Relaxed structures from a DFT study of interstitial H near the interface of amorphous Al2O3 on amorphous InGa3Zn2O8

They can include metastable forms and reference structures, such as a clean host or a free molecule. Learned potentials proposed many of the starting structures, and made any amorphous part.

A periodic cell (Al52Ga30HIn10O158Zn20, net moment 1 μB), relaxed in r2SCAN:
271
Lattice="11 0 0 0 11 0 0 0 25.3497" pbc="T T T"
Ga 8.354 3.885 0.224
O 7.88 9.354 0.205
O 0.282 9.878 0.272
In 2.499 3.883 0.443
Zn 7.607 0.306 0.704
Zn 3.593 0.653 0.672
O 5.598 7.178 0.701
Ga 5.535 5.207 0.933
Ga 9.593 9.056 0.926
Ga 3.438 7.329 0.979
O 8.963 5.442 1.125
O 3.683 5.454 1.137
O 5.795 3.161 1.192
In 10.997 6.161 1.239
O 1.519 7.704 1.172
O 8.971 2.792 1.593
O 2.999 2.263 1.661
Zn 10.917 2.824 1.71
O 3.306 10.062 1.694
O 0.37 0.947 1.767
Zn 1.451 9.69 1.892
O 6.298 0.307 2.15
O 9.013 10.527 2.117
O 0.816 4.42 2.289
O 9.894 7.765 2.325
Ga 6.068 2.049 2.591
Zn 8.327 6.375 2.747
O 6.044 5.479 2.751
O 3.953 7.802 2.75
O 7.283 7.985 3.029
Ga 10.309 0.329 3.182
Zn 8.71 3.635 3.272
Ga 5.653 7.259 3.257
Ga 2.857 1.97 3.442
Ga 3.884 9.824 3.413
In 7.33 9.991 3.461
O 0.418 9.794 3.606
O 4.684 2.495 3.84
O 1.013 6.687 3.815
O 7.31 2.389 3.923
Zn 4.834 4.524 3.866
Ga 1.312 4.787 4.037
Ga 10.763 8.024 3.951
O 2.894 0.297 4.101
O 10.053 1.863 4.251
O 8.774 5.217 4.273
Zn 2.855 7.098 4.306
O 5.457 9.765 4.365
O 1.785 2.913 4.552
O 3.163 5.17 4.617
O 8.764 10.652 4.887
O 3.011 8.871 5.028
O 5.227 7.203 5.094
Zn 1.659 10.291 5.131
Ga 8.38 1.496 5.199
Ga 5.565 2.4 5.527
O 5.996 4.21 5.571
O 10.142 7.961 5.649
Zn 10.76 2.917 5.843
O 0.594 4.7 5.792
Ga 4.7 8.837 5.927
O 6.736 1.1 6.097
In 7.916 4.966 6.197
Zn 4.953 5.809 6.316
O 8.818 2.854 6.48
In 2.524 3.816 6.457
Zn 10.851 6.306 6.63
O 4.106 2.358 6.684
In 9.239 9.553 6.684
O 0.696 10.248 6.752
O 4.634 10.42 6.983
O 7.204 9.132 7.193
O 1.017 2.49 7.435
Ga 6.416 10.777 7.381
O 9.292 5.692 7.503
O 1.445 7.004 7.544
O 3.79 5.003 7.636
O 6.432 5.974 7.598
Zn 1.565 0.639 7.728
O 4.359 8.022 7.709
Ga 0.977 8.713 7.85
O 8.935 0.25 8.05
Ga 4.491 1.854 8.403
In 8.1 2.216 8.465
Zn 3.107 6.655 8.511
O 10.211 8.821 8.477
O 6.187 1.136 8.688
In 6.319 7.785 8.727
Ga 3.966 9.732 8.651
O 3.194 0.662 8.86
Ga 5.516 4.763 8.861
O 2.185 9.343 9.044
O 7.193 3.983 9.118
Ga 0.434 2.753 9.211
Zn 8.864 5.143 9.284
O 9.711 3.221 9.549
O 4.536 3.239 9.615
O 5.583 9.646 9.629
O 0.35 0.866 9.684
O 4.844 6.243 9.812
Ga 9.675 10.947 9.756
O 1.676 3.962 9.869
Ga 9.636 7.889 9.948
O 7.91 7.255 9.986
O 10.286 6.237 10.327
Zn 1.992 10.958 10.34
O 8.27 0.989 10.547
Zn 6.345 0.237 10.553
Ga 3.152 3.277 10.806
O 9.966 9.495 10.964
O 2.446 6.898 11.052
In 0.872 5.38 11.262
O 3.15 9.857 11.412
O 2.471 1.716 11.522
In 9.15 2.611 11.647
Ga 4.258 6.331 11.577
Zn 7.778 6.376 11.774
O 5.36 1.118 12.014
O 0.006 3.472 12.104
O 8.229 4.527 12.143
O 3.563 4.606 12.051
Ga 2.368 8.425 12.147
O 5.951 6.936 12.244
Zn 3.699 0.313 12.557
O 10.287 0.916 12.797
Ga 1.041 1.531 12.755
Ga 10.079 9.329 12.813
O 8.813 7.864 12.858
O 0.757 8.393 13.129
O 3.769 7.727 13.243
O 0.639 5.633 13.343
Ga 6.194 1.932 13.391
Ga 5.654 8.318 13.405
O 1.974 0.051 13.523
O 8.047 2.118 13.585
O 6.015 3.734 13.71
H 8.346 8.027 13.689
O 6.271 9.973 13.729
Al 7.85 4.14 13.822
Zn 4.117 4.154 13.799
Al 0.136 4.033 13.869
O 1.333 2.734 14.066
Al 0.662 7.052 14.33
O 9.681 10.006 14.476
Ga 9.416 0.928 14.575
O 9.517 4.011 14.614
O 7.502 5.656 14.779
O 5.474 1.376 15.079
O 4.162 5.679 15.101
Al 3.678 7.49 15.118
O 5.684 7.588 15.165
Al 2.01 10.474 15.166
O 2.04 6.77 15.335
O 3.357 9.32 15.253
Al 6.371 10.819 15.268
O 10.31 7.261 15.399
O 3.284 3.402 15.522
Al 5.875 5.763 15.626
O 7.977 0.355 15.847
Al 1.467 2.472 15.834
Al 8.739 6.488 15.814
O 10.521 1.873 15.886
O 0.806 4.255 15.885
Al 2.504 5.076 15.887
Al 9.96 8.99 15.993
O 2.305 0.934 16.091
O 8.268 8.233 16.081
O 0.681 9.659 16.065
Al 4.788 2.683 16.178
Al 9.823 3.538 16.39
O 5.835 4.108 16.493
O 5.732 9.798 16.535
Al 6.617 8.226 16.727
Al 4.08 9.383 16.892
O 8.123 2.832 16.953
O 9.004 5.144 16.957
O 4.003 7.638 17.061
O 6.738 6.373 17.164
Al 7.985 1.162 17.443
Al 7.347 4.369 17.389
O 2.607 5.263 17.632
O 4.363 1.933 17.677
O 1.588 2.558 17.79
Al 1.166 9.626 17.801
O 2.904 10.213 17.76
Al 2.726 1.038 17.953
O 10.222 9.109 18.102
O 10.366 3.456 18.208
Al 2.85 6.933 18.189
O 6.578 0.589 18.335
O 1.424 7.952 18.25
Al 1.232 4.312 18.377
O 9.398 0.801 18.453
O 6.894 8.526 18.465
O 0.913 0.212 18.604
Al 10.955 1.793 18.552
O 0.173 5.721 18.592
Al 7.294 6.824 18.934
Al 9.516 5.045 18.964
Al 10.792 7.425 18.971
O 7.563 4.761 19.097
O 9.041 6.855 19.078
Al 5.195 1.541 19.227
Al 9.52 10.253 19.345
Al 6.434 10.039 19.417
O 4.755 9.341 19.605
O 3.442 0.954 19.703
O 3.497 6.777 19.794
O 6.033 2.884 20.138
O 1.936 4.234 20.092
O 6 6.418 20.079
O 8.033 10.086 20.224
O 0.514 1.9 20.262
Al 1.042 0.15 20.489
Al 6.199 4.676 20.535
O 5.761 0.432 20.625
Al 4.954 7.82 20.615
O 2.152 9.733 20.589
O 9.85 4.691 20.68
O 0.241 7.478 20.687
Al 3.833 10.458 20.676
O 10.498 10.321 20.781
Al 2.999 5.475 20.852
Al 1.367 3.012 21.267
O 4.43 4.573 21.39
Al 6.644 1.778 21.491
Al 1.788 8.143 21.539
O 6.317 8.607 21.532
Al 0.108 5.809 21.558
O 1.864 6.246 21.95
O 3.661 8.207 21.871
Al 7.684 9.565 21.887
O 8.323 2.334 21.956
O 7.25 4.867 22.026
Al 8.933 4.195 22.146
O 1.074 0.403 22.279
O 2.749 2.436 22.27
O 0.477 3.974 22.404
O 3.978 10.912 22.482
Al 10.69 10.17 22.603
Al 4.197 3.373 22.676
O 9.164 9.04 22.717
O 7.175 0.105 22.825
O 5.69 2.438 22.841
O 9.832 6.011 22.778
O 0.886 8.825 23.034
Al 2.551 0.807 23.052
Al 6.637 5.759 23.438
O 5.064 6.381 23.388
Al 8.53 1.374 23.461
Al 4.283 7.905 23.469
Al 5.447 10.799 23.517
Al 9.309 7.46 23.557
O 10.012 0.462 23.879
O 9.306 3.718 23.931
O 7.634 7.106 24.029
Al 0.072 3.942 24.083
O 5.47 9.13 24.113
O 4.097 3.48 24.432
O 2.957 8.014 24.618
O 2.143 0.533 24.703
Al 5.748 2.573 24.768
O 6.688 4.572 24.814
Al 1.128 8.379 24.777
O 5.152 0.851 24.889
O 7.569 1.898 24.86
O 0.965 5.149 24.982
O 10.34 7.685 24.983
O 0.544 2.573 25.091
Al 6.651 8.195 25.067
Al 0.44 0.731 25.247

A periodic cell (Al52Ga30HIn10O158Zn20, charge -1), relaxed in r2SCAN:
271
Lattice="11 0 0 0 11 0 0 0 25.3497" pbc="T T T"
Ga 8.353 3.915 0.21
O 7.863 9.377 0.209
O 0.283 9.898 0.273
In 2.487 3.9 0.456
Zn 7.595 0.337 0.726
Zn 3.585 0.686 0.703
O 5.574 7.187 0.68
Ga 9.582 9.09 0.929
Ga 5.527 5.229 0.95
Ga 3.442 7.346 0.994
O 8.949 5.475 1.122
O 5.765 3.199 1.189
O 3.671 5.469 1.154
O 1.518 7.728 1.193
In 10.993 6.185 1.274
O 8.98 2.83 1.572
O 2.981 2.29 1.693
Zn 10.924 2.836 1.734
O 3.298 10.095 1.726
O 0.363 0.956 1.771
Zn 1.439 9.72 1.909
O 9.002 10.561 2.109
O 6.289 0.365 2.181
O 0.802 4.443 2.319
O 9.881 7.81 2.337
Ga 6.063 2.115 2.605
Zn 8.304 6.445 2.721
O 6.034 5.525 2.767
O 3.951 7.822 2.768
O 7.252 8.042 3.012
Ga 10.294 0.348 3.199
Zn 8.73 3.738 3.227
Ga 5.644 7.3 3.32
Ga 3.871 9.865 3.446
Ga 2.851 2.009 3.481
In 7.316 10.04 3.486
O 0.418 9.826 3.633
O 0.972 6.713 3.823
O 7.33 2.516 3.883
O 4.677 2.559 3.855
Zn 4.811 4.598 3.897
Ga 10.736 8.063 3.976
O 2.887 0.335 4.147
Ga 1.295 4.815 4.074
O 10.075 1.925 4.219
O 8.792 5.311 4.246
Zn 2.814 7.13 4.287
O 5.444 9.761 4.394
O 1.783 2.959 4.593
O 3.141 5.224 4.647
O 8.79 10.724 4.857
O 2.991 8.887 5.035
Ga 8.39 1.585 5.138
O 5.242 7.219 5.155
Zn 1.648 10.315 5.182
Ga 5.553 2.494 5.539
O 5.988 4.296 5.589
O 10.141 8.03 5.685
Zn 10.798 2.926 5.844
O 0.594 4.754 5.841
O 6.713 1.13 5.954
Ga 4.649 8.832 5.964
In 7.93 5.054 6.164
O 8.808 2.944 6.424
Zn 4.94 5.855 6.417
In 2.522 3.886 6.527
O 4.126 2.431 6.725
Zn 10.889 6.389 6.666
In 9.303 9.652 6.706
O 0.768 10.249 6.849
O 4.614 10.435 6.991
Ga 6.4 10.841 7.234
O 7.26 9.233 7.261
O 1.044 2.489 7.422
O 9.284 5.808 7.483
O 3.769 5.079 7.732
O 6.46 6.026 7.66
O 1.396 7.083 7.705
Zn 1.631 0.658 7.826
O 4.34 8.056 7.776
O 9.139 0.395 7.947
Ga 0.998 8.795 8.053
Ga 4.564 1.93 8.433
In 8.182 2.269 8.405
O 6.264 1.17 8.584
Zn 3.08 6.697 8.697
O 10.211 9.027 8.691
Ga 3.993 9.779 8.693
In 6.34 7.856 8.773
O 3.294 0.723 8.925
Ga 5.591 4.823 8.949
Ga 0.481 2.748 9.203
O 7.269 4.02 9.193
Zn 8.95 5.174 9.231
O 2.23 9.447 9.231
O 9.773 3.282 9.497
O 0.479 0.894 9.734
O 4.624 3.276 9.684
Ga 9.837 10.907 9.661
O 1.732 3.965 9.823
O 5.541 9.666 9.764
O 4.949 6.289 9.918
O 7.895 7.483 10.127
Ga 9.652 8.019 10.18
Zn 6.541 0.257 10.395
O 8.387 0.981 10.419
O 10.225 6.295 10.383
Zn 2.247 0.14 10.54
Ga 3.186 3.298 10.821
O 2.436 6.908 10.798
In 0.905 5.416 11.142
O 10.049 9.622 11.16
In 9.097 2.624 11.547
O 2.516 1.799 11.636
Zn 7.707 6.232 11.621
Ga 4.277 6.34 11.669
O 3.162 9.893 11.692
O 5.579 1.019 11.932
O 0.001 3.452 11.992
Ga 2.346 8.328 12.039
O 3.481 4.644 12.064
O 8.235 4.476 12.174
O 5.965 6.733 12.376
Zn 4.732 10.379 12.506
Ga 1.032 1.701 12.73
O 10.217 1.051 12.768
Ga 10.755 10.085 12.845
O 3.594 7.465 13.116
O 0.769 8.381 13.054
O 0.596 5.647 13.237
O 8.256 7.681 13.172
H 8.757 8.506 13.158
Ga 6.16 1.94 13.354
O 1.325 10.946 13.513
Ga 6.475 8.035 13.552
O 8.012 2.158 13.659
O 5.953 3.717 13.668
Al 0.008 4.077 13.678
O 6.185 9.895 13.738
Al 7.801 4.105 13.846
Zn 4.063 4.158 13.793
O 1.217 2.868 14.106
Al 0.666 7.054 14.237
O 9.593 10.038 14.319
Ga 9.331 0.998 14.595
O 9.521 4.091 14.617
O 7.417 5.57 14.844
Al 3.662 7.458 14.94
O 5.443 1.355 15.045
O 4.142 5.659 15.113
O 3.256 9.313 15.093
Al 1.861 10.448 15.116
O 10.264 7.259 15.246
O 5.694 7.556 15.171
O 2.006 6.735 15.288
Al 6.339 10.823 15.283
O 3.238 3.393 15.522
Al 5.814 5.733 15.703
Al 8.731 6.462 15.712
Al 9.867 8.972 15.749
O 7.951 0.322 15.864
O 10.468 1.895 15.876
Al 1.407 2.483 15.853
Al 2.49 5.085 15.914
O 2.237 0.92 15.983
O 8.237 8.206 16.096
O 0.541 9.637 16.061
Al 4.74 2.658 16.167
O 0.801 4.252 16.161
Al 9.842 3.582 16.408
O 5.794 4.067 16.531
O 5.67 9.779 16.503
Al 3.988 9.378 16.734
Al 6.567 8.204 16.764
O 8.115 2.832 16.934
O 8.979 5.174 16.946
O 3.973 7.655 16.977
O 6.659 6.359 17.223
Al 7.336 4.366 17.389
Al 7.98 1.166 17.459
O 4.318 1.866 17.645
O 2.647 5.286 17.649
O 2.827 10.179 17.657
O 1.561 2.494 17.802
Al 1.057 9.591 17.811
Al 2.675 0.986 17.938
O 10.324 3.444 18.24
Al 2.869 6.965 18.169
O 1.414 7.928 18.238
O 6.558 0.583 18.325
Al 1.191 4.328 18.261
O 10.247 9.095 18.284
O 9.379 0.795 18.481
O 6.878 8.535 18.478
O 0.898 0.198 18.623
Al 10.94 1.791 18.59
O 0.138 5.725 18.599
Al 9.499 5.042 18.998
Al 7.28 6.826 18.954
Al 10.771 7.428 19.006
O 7.553 4.735 19.104
O 9.014 6.839 19.136
Al 5.157 1.521 19.215
Al 6.41 10.045 19.425
Al 9.5 10.258 19.409
O 4.745 9.336 19.638
O 3.42 0.906 19.683
O 3.505 6.801 19.784
O 1.911 4.239 20.041
O 5.994 2.878 20.123
O 5.994 6.417 20.098
O 0.501 1.892 20.293
O 7.997 10.087 20.255
Al 1.023 0.146 20.518
Al 6.179 4.671 20.529
O 5.747 0.439 20.624
Al 4.944 7.816 20.639
O 2.12 9.72 20.6
O 9.841 4.677 20.711
O 0.227 7.469 20.72
Al 3.802 10.432 20.696
Al 2.979 5.471 20.798
O 10.46 10.368 20.846
Al 1.368 3.038 21.243
O 4.409 4.578 21.367
Al 6.613 1.786 21.485
Al 0.108 5.799 21.579
Al 1.771 8.135 21.556
O 6.305 8.584 21.576
O 1.877 6.24 21.935
O 3.644 8.228 21.885
Al 7.662 9.56 21.917
O 8.293 2.333 21.958
O 7.229 4.867 22.028
O 2.745 2.442 22.248
Al 8.901 4.184 22.15
O 1.081 0.39 22.311
O 0.512 3.997 22.414
O 3.97 10.923 22.492
Al 10.68 10.18 22.642
Al 4.177 3.396 22.669
O 9.149 9.048 22.747
O 7.153 0.107 22.844
O 5.669 2.457 22.838
O 9.837 6.016 22.805
Al 2.551 0.831 23.067
O 0.871 8.817 23.053
Al 6.623 5.776 23.435
O 5.047 6.386 23.369
Al 8.506 1.376 23.468
Al 4.272 7.913 23.478
Al 5.43 10.812 23.537
Al 9.306 7.465 23.576
O 9.996 0.481 23.898
O 9.305 3.718 23.92
O 7.623 7.117 24.038
Al 0.07 3.966 24.085
O 5.451 9.144 24.13
O 4.074 3.498 24.427
O 2.949 8.021 24.631
O 2.147 0.568 24.721
Al 5.731 2.599 24.767
O 6.68 4.588 24.81
Al 1.121 8.388 24.797
O 5.135 0.875 24.9
O 7.547 1.917 24.862
O 0.949 5.173 25.004
O 10.329 7.703 25.008
O 0.544 2.598 25.098
Al 6.642 8.212 25.074
Al 0.439 0.756 25.257

A periodic cell (Al52Ga30HIn10O158Zn20, charge -1), relaxed in r2SCAN:
271
Lattice="11 0 0 0 11 0 0 0 25.3497" pbc="T T T"
Ga 8.364 3.912 0.229
O 7.875 9.381 0.199
O 0.286 9.904 0.272
In 2.502 3.9 0.46
Zn 7.603 0.344 0.723
Zn 3.605 0.661 0.69
O 5.588 7.19 0.692
Ga 9.589 9.088 0.918
Ga 5.531 5.23 0.966
Ga 3.441 7.351 1.005
O 8.961 5.473 1.122
O 5.782 3.191 1.205
O 3.676 5.474 1.151
O 1.518 7.732 1.185
In 10.998 6.186 1.252
O 8.982 2.818 1.592
O 2.991 2.27 1.67
Zn 10.924 2.845 1.72
O 3.304 10.065 1.705
O 0.359 0.963 1.779
Zn 1.439 9.725 1.906
O 8.995 10.556 2.106
O 6.276 0.346 2.157
O 0.825 4.442 2.291
O 9.869 7.793 2.307
Ga 6.037 2.086 2.617
Zn 8.303 6.391 2.745
O 6.003 5.505 2.793
O 3.936 7.803 2.789
O 7.254 7.997 3.04
Ga 10.272 0.359 3.197
Zn 8.729 3.635 3.293
Ga 5.632 7.279 3.348
Ga 3.859 9.829 3.438
Ga 2.824 1.989 3.456
In 7.296 10.01 3.453
O 0.39 9.817 3.605
O 0.961 6.702 3.818
O 7.283 2.445 3.927
O 4.645 2.517 3.859
Zn 4.785 4.556 3.915
Ga 10.72 8.054 3.939
O 2.866 0.309 4.107
Ga 1.284 4.794 4.058
O 10.001 1.906 4.248
O 8.732 5.238 4.272
Zn 2.789 7.129 4.336
O 5.434 9.743 4.372
O 1.764 2.944 4.563
O 3.119 5.215 4.691
O 8.727 10.693 4.86
O 2.991 8.889 5.062
Zn 1.627 10.304 5.141
Ga 8.308 1.522 5.21
O 5.214 7.204 5.178
Ga 5.476 2.413 5.569
O 5.888 4.229 5.618
O 10.043 7.982 5.613
O 0.528 4.71 5.796
Zn 10.702 2.923 5.857
Ga 4.688 8.841 5.975
O 6.648 1.092 6.073
In 7.82 4.984 6.176
Zn 4.816 5.838 6.418
O 8.743 2.878 6.49
In 2.452 3.881 6.538
Zn 10.749 6.326 6.566
O 4.022 2.407 6.731
In 9.134 9.553 6.651
O 0.59 10.288 6.72
O 4.593 10.395 7.025
O 7.096 9.106 7.132
O 0.962 2.492 7.423
Ga 6.388 10.79 7.417
O 9.195 5.748 7.464
O 1.312 7.07 7.462
O 6.35 5.945 7.634
Zn 1.545 0.643 7.683
O 3.671 5.1 7.81
O 4.279 7.975 7.833
Ga 0.846 8.765 7.825
O 8.755 0.239 8.006
Ga 4.427 1.854 8.434
In 8.039 2.247 8.482
O 10.094 8.919 8.534
Zn 2.846 6.745 8.635
O 6.13 1.165 8.696
In 6.293 7.785 8.726
Ga 3.908 9.717 8.699
O 3.135 0.651 8.859
Ga 5.468 4.744 8.905
O 2.087 9.353 9.006
Ga 0.392 2.709 9.205
O 7.181 4.013 9.224
Zn 8.918 5.139 9.238
O 9.688 3.235 9.536
O 0.259 0.831 9.64
O 5.57 9.663 9.619
O 4.505 3.226 9.655
Ga 9.598 10.87 9.676
O 1.635 3.911 9.873
O 7.862 7.245 10.006
Ga 9.573 7.895 10.014
O 5.267 6.103 10.163
O 10.301 6.252 10.281
Zn 1.901 10.974 10.319
O 8.241 0.978 10.524
Zn 6.325 0.229 10.562
O 2.467 6.875 10.732
Ga 3.119 3.28 10.844
O 9.846 9.501 11.008
In 0.874 5.365 11.215
Zn 7.111 5.87 11.257
O 3.081 9.843 11.332
O 2.441 1.695 11.51
In 9.097 2.589 11.614
Ga 4.253 6.408 11.723
Ga 2.26 8.374 11.954
O 5.35 1.069 12.052
O 10.955 3.382 12.136
O 8.165 4.488 12.105
O 3.48 4.637 12.077
Zn 3.68 0.245 12.522
O 5.993 6.936 12.46
H 8.756 7.326 12.639
O 10.31 0.723 12.812
Ga 1.02 1.515 12.752
Ga 10.101 9.624 12.86
O 0.665 8.411 13.009
O 3.476 7.512 13.074
O 8.565 8.149 13.107
O 0.621 5.642 13.286
Ga 6.232 1.87 13.411
O 1.973 0.04 13.512
Ga 6.676 8.267 13.527
O 8.098 2.099 13.61
O 6.041 3.688 13.692
Zn 4.164 4.161 13.776
Al 7.853 4.154 13.816
O 6.542 10.057 13.806
Al 0.15 4.039 13.87
O 1.334 2.721 14.059
Al 0.716 7.092 14.256
O 9.526 4.049 14.614
O 9.718 10.063 14.612
Ga 9.419 0.948 14.668
O 7.527 5.661 14.795
Al 3.75 7.524 14.885
O 4.222 5.721 15.045
O 5.514 1.389 15.118
O 5.801 7.64 15.139
O 3.428 9.331 15.146
Al 2.057 10.479 15.151
O 2.09 6.815 15.283
O 10.368 7.276 15.347
Al 6.451 10.862 15.339
O 3.314 3.442 15.511
Al 5.902 5.821 15.637
Al 1.521 2.512 15.824
O 0.845 4.297 15.844
Al 8.81 6.509 15.761
O 8.019 0.426 15.947
O 10.546 1.923 15.917
Al 2.546 5.142 15.855
Al 10.018 8.977 16.025
O 2.337 0.955 16.072
O 0.765 9.629 16.067
Al 4.822 2.72 16.174
O 8.331 8.211 16.17
Al 9.845 3.587 16.4
O 5.861 4.146 16.485
O 5.783 9.817 16.567
Al 6.656 8.234 16.768
Al 4.12 9.37 16.791
O 8.153 2.898 16.999
O 9.043 5.2 16.96
O 4.079 7.647 17.024
O 6.734 6.381 17.21
Al 7.365 4.447 17.391
Al 8.021 1.237 17.515
O 2.641 5.302 17.607
O 4.395 1.972 17.677
O 2.979 10.22 17.702
O 1.633 2.591 17.772
Al 1.24 9.639 17.797
Al 2.772 1.049 17.929
O 10.277 9.135 18.112
O 10.419 3.497 18.206
Al 2.927 6.969 18.162
O 1.486 7.972 18.269
O 6.608 0.631 18.371
Al 1.276 4.349 18.366
O 9.447 0.84 18.489
Al 0.011 1.823 18.531
O 6.931 8.549 18.504
O 0.983 0.236 18.585
O 0.212 5.754 18.599
Al 9.555 5.08 18.969
Al 7.336 6.848 18.965
Al 10.841 7.455 18.981
O 7.601 4.799 19.112
O 9.085 6.887 19.111
Al 5.217 1.574 19.233
Al 6.458 10.068 19.429
Al 9.55 10.274 19.351
O 4.791 9.366 19.644
O 3.473 0.97 19.689
O 3.547 6.797 19.784
O 6.059 2.916 20.145
O 1.971 4.259 20.084
O 6.042 6.448 20.113
O 0.56 1.922 20.247
O 8.06 10.126 20.238
Al 1.081 0.176 20.482
Al 6.228 4.705 20.547
O 5.777 0.467 20.646
Al 4.989 7.846 20.638
O 2.188 9.761 20.593
O 9.883 4.71 20.685
O 0.274 7.51 20.7
Al 3.868 10.492 20.686
Al 3.031 5.504 20.841
O 10.538 10.341 20.776
Al 1.394 3.041 21.261
O 4.453 4.597 21.391
Al 6.658 1.813 21.503
Al 1.817 8.171 21.547
Al 0.135 5.836 21.562
O 6.348 8.631 21.567
O 1.892 6.264 21.945
O 3.681 8.219 21.885
Al 7.709 9.599 21.901
O 8.34 2.356 21.965
O 7.275 4.887 22.041
Al 8.958 4.221 22.151
O 1.098 0.432 22.275
O 2.772 2.46 22.265
O 0.503 3.993 22.41
O 3.995 10.938 22.493
Al 10.718 10.198 22.602
Al 4.212 3.406 22.683
O 9.192 9.068 22.719
O 7.191 0.129 22.845
O 9.851 6.038 22.775
O 5.705 2.474 22.852
O 0.914 8.855 23.04
Al 2.569 0.836 23.062
O 5.08 6.396 23.381
Al 8.542 1.398 23.473
Al 6.652 5.775 23.453
Al 4.291 7.914 23.487
Al 5.461 10.816 23.531
Al 9.321 7.483 23.558
O 10.03 0.49 23.877
O 9.323 3.745 23.935
O 7.647 7.127 24.038
Al 0.089 3.962 24.088
O 5.468 9.149 24.128
O 4.098 3.504 24.438
O 2.962 8.022 24.632
O 2.154 0.555 24.71
Al 5.752 2.605 24.78
O 6.692 4.591 24.829
Al 1.137 8.401 24.787
O 5.158 0.878 24.895
O 7.575 1.928 24.867
O 0.97 5.174 24.99
O 10.352 7.711 24.98
O 0.556 2.593 25.098
Al 6.653 8.211 25.076
Al 0.45 0.755 25.256
